Relaxed structures: Pnma LaScO3(100) on Pnma LaRhO3(001)

1 cell of LaScO3(100) on 1 of LaRhO3(001), with [001] along [100]; the film is strained by +0.9% and −2.5% in the plane and +0.7% along its normal. The learned potential PET-MAD placed the film on the substrate, for up to three pairs of terminations. DFT then relaxed up to 6 Å on each side of the interface, with the rest of the substrate held and the rest of the film rigid, and the same atoms of each slab alone.

The interface (30 La, 90 O, 16 Rh and 14 Sc atoms), relaxed in r2SCAN+rVV10:
150
Lattice="5.7208 0 0 0 7.8813 0 0 0 56" pbc="T T F"
O 0.982 4.111 7.343
O 0.984 7.739 7.341
O 2.727 1.978 7.858
La 5.539 5.925 8.143
La 0.284 1.984 8.159
Rh 2.677 0.033 8.358
Rh 2.677 3.927 8.361
O 3.069 5.92 8.559
O 4.553 0.377 9.312
O 4.543 3.576 9.315
O 1.717 3.548 10.049
O 1.75 0.349 10.074
O 0.168 5.913 10.437
La 3.262 1.971 10.911
Rh 5.713 0.002 10.989
Rh 5.709 3.942 10.989
La 2.562 5.909 11.036
O 5.594 1.973 11.553
O 3.999 4.339 12.083
O 4.007 7.477 12.086
O 1.146 4.331 12.681
O 1.146 7.491 12.681
O 2.73 1.97 13.222
La 5.374 5.911 13.676
Rh 2.86 0 13.759
La 0.347 1.97 13.842
Rh 2.86 3.941 13.759
O 2.991 5.911 14.296
O 4.575 0.39 14.837
O 4.575 3.55 14.837
O 1.715 0.39 15.438
O 1.715 3.55 15.438
O 0.131 5.911 15.979
La 3.208 1.97 16.433
Rh 0 0 16.516
Rh 0 3.941 16.516
La 2.513 5.911 16.599
O 5.59 1.97 17.053
O 4.006 4.331 17.593
O 4.006 7.491 17.593
O 1.146 4.331 18.195
O 1.146 7.491 18.195
O 2.73 1.97 18.736
La 5.374 5.911 19.19
Rh 2.86 0 19.273
Rh 2.86 3.941 19.273
La 0.347 1.97 19.355
O 2.991 5.911 19.809
O 4.575 0.39 20.35
O 4.575 3.55 20.35
O 1.715 0.39 20.952
O 1.715 3.55 20.952
O 0.131 5.911 21.493
La 3.208 1.97 21.947
Rh 0 0 22.029
Rh 0 3.941 22.029
La 2.513 5.911 22.112
O 5.59 1.97 22.566
O 4.006 4.331 23.107
O 4.006 7.491 23.107
O 1.137 4.325 23.71
O 1.138 7.498 23.71
O 2.711 1.971 24.239
La 5.402 5.913 24.727
Rh 2.86 0.013 24.774
Rh 2.859 3.93 24.774
La 0.324 1.972 24.877
O 3.012 5.912 25.288
O 4.564 0.357 25.849
O 4.56 3.582 25.852
O 1.739 0.405 26.467
O 1.735 3.538 26.465
O 0.269 5.915 27.1
Rh 0 0.033 27.529
Rh 5.72 3.914 27.528
La 3.132 1.975 27.583
La 2.642 5.917 27.557
O 5.475 1.974 28.04
O 4.087 4.333 28.683
O 4.087 7.499 28.684
O 1.199 0.028 29.168
O 1.199 3.923 29.166
O 3.361 1.975 30.116
La 5.666 5.916 30.084
Sc 2.884 0.01 30.39
Sc 2.884 3.94 30.389
La 0.056 1.977 30.483
O 2.404 5.916 30.589
O 4.577 4.319 31.538
O 4.575 7.51 31.54
O 1.7 3.524 32.048
O 1.701 0.425 32.05
O 5.156 1.975 33.018
La 2.93 5.916 33.015
Sc 0.023 0.021 33.234
Sc 0.023 3.929 33.234
O 0.591 5.916 33.422
La 2.837 1.976 33.505
O 4.063 4.345 34.437
O 4.062 7.486 34.437
O 1.2 0.417 34.96
O 1.203 3.533 34.958
O 3.477 1.975 35.949
La 5.701 5.917 35.885
Sc 2.893 0.005 36.147
Sc 2.893 3.946 36.147
O 2.308 5.916 36.345
La 0.085 1.976 36.409
O 4.584 4.359 37.334
O 4.584 7.473 37.336
O 1.726 0.416 37.874
O 1.722 3.534 37.871
La 2.944 5.916 38.799
O 5.169 1.975 38.862
Sc 0.033 0.005 39.06
Sc 0.032 3.946 39.061
La 2.841 1.976 39.323
O 0.617 5.916 39.259
O 4.061 4.358 40.248
O 4.062 7.473 40.249
O 1.2 0.417 40.787
O 1.203 3.533 40.785
La 5.701 5.917 41.712
O 3.477 1.975 41.776
Sc 2.893 0.005 41.974
Sc 2.893 3.946 41.974
La 0.085 1.976 42.236
O 2.308 5.916 42.172
O 4.584 4.359 43.162
O 4.584 7.473 43.163
O 1.726 0.416 43.701
O 1.722 3.534 43.699
La 2.937 5.918 44.577
O 5.192 1.977 44.763
Sc 0.06 3.956 44.902
Sc 0.06 7.878 44.902
O 0.617 5.917 45.092
La 2.804 1.977 45.181
O 4.022 4.333 46.005
O 4.024 7.497 46.007
O 1.251 0.38 46.62
O 1.252 3.571 46.619
La 0.097 5.921 47.619
O 3.294 1.978 47.663
Sc 3.076 4.048 47.733
Sc 3.078 7.788 47.735
La 5.648 1.979 47.954
O 2.36 5.918 48.109
O 4.863 4.067 48.671
O 4.864 7.768 48.673

The strained slab of Pnma LaScO3(100) alone (14 La, 42 O and 14 Sc atoms), relaxed in r2SCAN+rVV10:
70
Lattice="5.7208 0 0 0 7.8813 0 0 0 33.6" pbc="T T F"
O 0.922 0.128 7.189
O 0.922 3.827 7.188
O 3.419 1.977 7.748
La 0.13 5.918 7.918
Sc 2.708 0.106 8.108
Sc 2.708 3.848 8.107
O 2.525 5.918 8.166
La 5.688 1.978 8.256
O 4.524 4.305 9.244
O 4.524 7.531 9.244
O 1.754 0.39 9.841
O 1.754 3.564 9.84
La 2.987 5.918 10.67
O 5.178 1.977 10.79
Sc 0.012 0.018 10.958
Sc 0.013 3.937 10.958
O 0.593 5.918 11.055
La 2.85 1.977 11.271
O 4.08 4.36 12.175
O 4.079 7.476 12.174
O 1.2 0.418 12.691
O 1.203 3.535 12.689
La 5.701 5.918 13.616
O 3.478 1.977 13.68
Sc 2.893 0.006 13.878
Sc 2.894 3.948 13.878
La 0.085 1.977 14.14
O 2.308 5.918 14.076
O 4.584 4.361 15.066
O 4.584 7.474 15.067
O 1.726 0.418 15.605
O 1.722 3.535 15.603
La 2.944 5.918 16.53
O 5.169 1.977 16.593
Sc 0.033 0.006 16.791
Sc 0.032 3.948 16.792
O 0.617 5.917 16.99
La 2.841 1.977 17.054
O 4.061 4.36 17.979
O 4.062 7.475 17.98
O 1.2 0.418 18.518
O 1.203 3.535 18.516
La 5.701 5.918 19.443
O 3.478 1.977 19.507
Sc 2.893 0.006 19.705
Sc 2.894 3.948 19.705
O 2.308 5.918 19.903
La 0.085 1.977 19.967
O 4.584 4.361 20.893
O 4.584 7.474 20.894
O 1.726 0.418 21.432
O 1.722 3.535 21.43
La 2.937 5.919 22.308
O 5.192 1.978 22.494
Sc 0.06 3.958 22.633
Sc 0.06 7.88 22.633
O 0.617 5.919 22.823
La 2.804 1.978 22.912
O 4.022 4.335 23.736
O 4.024 7.498 23.738
O 1.252 3.572 24.35
O 1.251 0.381 24.352
La 0.097 5.922 25.35
O 3.294 1.98 25.394
Sc 3.076 4.05 25.465
Sc 3.078 7.79 25.466
La 5.648 1.98 25.685
O 2.36 5.92 25.84
O 4.863 4.068 26.402
O 4.864 7.769 26.404
